Crystal record: Ti3MoW2Ge2Si (Amm2)

Ti3MoW2Ge2Si was built from Ti3Mo3Ge2Si (P-62m; itself a constructed crystal) by replacing 66.7% of the Mo by W in an ordered pattern.

We optimised the atoms and lattice with plane-wave r2SCAN in our DFT code, keeping the symmetry. For comparison we relaxed it with the hybrid HSE06 (our DFT code), PBEsol (our DFT code) and the machine-learned potential MACE-MPA-0.

Computing times, on virtual CPUs of a shared AMD EPYC server
Method | k-points | One run
r2SCAN (our DFT code) | 5×5×9 | 83 s on 1 CPU
PBEsol (our DFT code) | 5×5×9 | 42 s on 1 CPU
r2SCAN-L (VASP) | 5×5×9 | not given
TPSS (VASP) | 5×5×9 | not given
HSE06 (our DFT code) | 5×5×9 | 86 s on 4 CPUs
MACE-MPA-0 | n/a | under 1 s on 1 CPU
One run is the wall time to compute the 9-atom cell from scratch, at fixed geometry with those k-points, plus any analysis of its bands, orbitals and charges, which differs between methods.

HSE06 tends to make a metal's bands too wide and its moments too large, so a GGA is often nearer to measurement. The density of states is a broadened average over interpolated bands, and can be 20% or more from the value at the Fermi level itself.

Property | Method and value
Formation energy (eV/atom) | r2SCAN gives −0.462, HSE06 gives −0.484, PBEsol gives −0.486, MACE-MPA-0 gives −0.489
Volume per atom (Å³) | r2SCAN gives 15.40, HSE06 gives 15.28, PBEsol gives 15.14, MACE-MPA-0 gives 15.55
Bulk modulus (GPa) | HSE06 gives 200, PBEsol gives 196, MACE-MPA-0 gives 197
Density of states within 0.4 eV of E_F (states/eV per atom) | r2SCAN gives 0.70, HSE06 gives 0.50, PBEsol gives 0.75
Shear modulus (GPa) | HSE06 gives 91, PBEsol gives 86, MACE-MPA-0 gives 90
Debye temperature from elasticity (K) | HSE06 gives 418, PBEsol gives 404, MACE-MPA-0 gives 416

It has no band gap in r2SCAN, and the states at the Fermi level are mainly W d and Ti d. It has none in HSE06 either.

At 0 K, r2SCAN finds no imaginary vibration at the zone centre.

The crystal is orthorhombic (Amm2). Its primitive cell in extended XYZ format, in Å:
9
Lattice="0 6.0575 3.4973 0 -6.0565 3.4956 3.2719 0 0" pbc="T T T"
Si 0 6.039 3.487
Ti 0 2.307 1.332
Ti 0 0.014 4.314
Ti 0 -2.313 1.351
Ge 1.636 -2.016 3.5
Ge 1.636 2.024 3.497
Mo 1.636 4.481 2.587
W 1.636 0.005 1.816
W 1.636 -4.481 2.592